Relaxed structures: P63/mmc Tl(0001) on F-43m CdTe(110)

11 cells of Tl(0001) on 4 of CdTe(110), with [5-4-10] along [1-10]; the film is strained by +5.0% and −1.6% in the plane and −1.6% along its normal. The learned potential PET-MAD placed the film on the substrate, for up to three pairs of terminations. DFT then relaxed up to 6 Å on each side of the interface, with the rest of the substrate held and the rest of the film rigid, and the same atoms of each slab alone.

The interface (Cd40Te40Tl55), relaxed in r2SCAN+rVV10:
135
Lattice="9.2304 0 0 0 13.0538 0 0 0 48" pbc="T T F"
Te 4.613 5.041 6.708
Te 9.228 5.041 6.708
Te 4.613 11.568 6.708
Te 9.228 11.568 6.708
Cd 2.304 3.733 7.515
Cd 6.919 3.733 7.515
Cd 2.304 10.26 7.515
Cd 6.919 10.26 7.515
Cd 4.614 6.459 9.128
Cd 9.229 6.459 9.128
Cd 4.614 12.986 9.128
Cd 9.229 12.986 9.128
Te 2.305 1.579 9.257
Te 6.92 1.579 9.257
Te 2.305 8.106 9.257
Te 6.92 8.106 9.257
Cd 2.308 3.264 11.519
Cd 6.923 3.264 11.519
Te 0 4.895 11.519
Te 4.615 4.895 11.519
Cd 2.308 9.79 11.519
Cd 6.923 9.79 11.519
Te 0 11.422 11.519
Te 4.615 11.422 11.519
Cd 0 0 13.826
Cd 4.615 0 13.826
Te 2.308 1.632 13.826
Te 6.923 1.632 13.826
Cd 0 6.527 13.826
Cd 4.615 6.527 13.826
Te 2.308 8.159 13.826
Te 6.923 8.159 13.826
Cd 2.308 3.264 16.134
Cd 6.923 3.264 16.134
Te 0 4.895 16.134
Te 4.615 4.895 16.134
Cd 2.308 9.79 16.134
Cd 6.923 9.79 16.134
Te 0 11.422 16.134
Te 4.615 11.422 16.134
Cd 0 0 18.442
Cd 4.615 0 18.442
Te 2.308 1.632 18.442
Te 6.923 1.632 18.442
Cd 0 6.527 18.442
Cd 4.615 6.527 18.442
Te 2.308 8.159 18.442
Te 6.923 8.159 18.442
Cd 2.308 3.264 20.749
Cd 6.923 3.264 20.749
Te 0 4.895 20.749
Te 4.615 4.895 20.749
Cd 2.308 9.79 20.749
Cd 6.923 9.79 20.749
Te 0 11.422 20.749
Te 4.615 11.422 20.749
Cd 0 0 23.057
Cd 4.615 0 23.057
Te 2.308 1.632 23.057
Te 6.923 1.632 23.057
Cd 0 6.527 23.057
Cd 4.615 6.527 23.057
Te 2.308 8.159 23.057
Te 6.923 8.159 23.057
Cd 6.902 3.331 25.309
Cd 6.908 9.782 25.341
Cd 2.301 9.854 25.289
Cd 2.345 3.276 25.354
Te 0.026 4.903 25.385
Te 4.607 4.97 25.419
Te 4.627 11.422 25.356
Te 9.198 11.428 25.364
Cd 9.086 0.133 27.567
Te 2.333 1.557 27.586
Te 6.754 1.726 27.628
Cd 0.132 6.572 27.662
Te 7.011 8.277 27.726
Te 2.384 8.354 27.674
Cd 4.639 6.489 27.86
Cd 4.627 12.761 27.855
Tl 6.849 11.402 29.797
Tl 5.041 4.179 29.899
Tl 3.544 10.51 30.003
Tl 8.144 5.455 30.202
Tl 0.107 9.103 30.19
Tl 1.683 3.115 30.268
Tl 2.331 6.411 30.411
Tl 0.93 12.545 30.363
Tl 7.727 2.023 30.616
Tl 5.571 7.858 30.61
Tl 4.261 0.875 30.657
Tl 0.254 7.093 33.035
Tl 7.016 9.538 33.026
Tl 7.841 12.9 33.029
Tl 2.01 1.145 33.103
Tl 5.491 2.466 33.146
Tl 2.894 4.64 33.134
Tl 6.198 5.825 33.061
Tl 3.509 8.326 33.107
Tl 1.172 10.646 33.076
Tl 4.509 11.734 33.099
Tl 8.82 3.682 33.166
Tl 4.133 0.785 35.788
Tl 7.49 1.972 35.788
Tl 1.616 3.158 35.788
Tl 4.972 4.345 35.788
Tl 8.329 5.532 35.788
Tl 2.455 6.718 35.788
Tl 5.811 7.905 35.788
Tl 9.168 9.092 35.788
Tl 3.294 10.279 35.788
Tl 6.65 11.465 35.788
Tl 0.777 12.652 35.788
Tl 2.023 1.138 38.488
Tl 5.38 2.325 38.488
Tl 8.736 3.512 38.488
Tl 2.863 4.699 38.488
Tl 6.219 5.885 38.488
Tl 0.345 7.072 38.488
Tl 3.702 8.259 38.488
Tl 7.058 9.445 38.488
Tl 1.184 10.632 38.488
Tl 4.541 11.819 38.488
Tl 7.897 13.006 38.488
Tl 4.13 0.792 41.254
Tl 7.486 1.979 41.254
Tl 1.612 3.165 41.254
Tl 4.969 4.352 41.254
Tl 8.325 5.539 41.254
Tl 2.452 6.725 41.254
Tl 5.808 7.912 41.254
Tl 9.165 9.099 41.254
Tl 3.291 10.286 41.254
Tl 6.647 11.472 41.254
Tl 0.773 12.659 41.254

The strained slab of P63/mmc Tl(0001) alone (Tl55), relaxed in r2SCAN+rVV10:
55
Lattice="9.2304 0 0 0 13.0538 0 0 0 24" pbc="T T F"
Tl 4.331 0.803 6.589
Tl 7.694 1.99 6.586
Tl 1.82 3.179 6.585
Tl 5.177 4.365 6.586
Tl 8.534 5.55 6.589
Tl 2.657 6.739 6.583
Tl 6.014 7.923 6.584
Tl 0.134 9.108 6.587
Tl 3.493 10.297 6.586
Tl 6.845 11.48 6.591
Tl 0.976 12.669 6.583
Tl 2.184 1.141 9.336
Tl 5.541 2.329 9.336
Tl 8.901 3.515 9.337
Tl 3.026 4.702 9.336
Tl 6.386 5.89 9.337
Tl 0.514 7.077 9.338
Tl 3.868 8.264 9.335
Tl 7.224 9.447 9.339
Tl 1.346 10.639 9.335
Tl 4.702 11.821 9.339
Tl 8.057 13.011 9.336
Tl 4.303 0.788 12.006
Tl 7.66 1.975 12.006
Tl 1.786 3.161 12.006
Tl 5.142 4.348 12.006
Tl 8.499 5.535 12.006
Tl 2.625 6.721 12.006
Tl 5.981 7.908 12.006
Tl 0.107 9.095 12.006
Tl 3.464 10.281 12.006
Tl 6.821 11.468 12.006
Tl 0.947 12.655 12.006
Tl 2.194 1.141 14.706
Tl 5.55 2.328 14.706
Tl 8.907 3.515 14.706
Tl 3.033 4.701 14.706
Tl 6.389 5.888 14.706
Tl 0.515 7.075 14.706
Tl 3.872 8.262 14.706
Tl 7.228 9.448 14.706
Tl 1.354 10.635 14.706
Tl 4.711 11.822 14.706
Tl 8.068 13.008 14.706
Tl 4.3 0.795 17.472
Tl 7.656 1.982 17.472
Tl 1.783 3.168 17.472
Tl 5.139 4.355 17.472
Tl 8.495 5.542 17.472
Tl 2.622 6.728 17.472
Tl 5.978 7.915 17.472
Tl 0.104 9.102 17.472
Tl 3.461 10.289 17.472
Tl 6.817 11.475 17.472
Tl 0.943 12.662 17.472
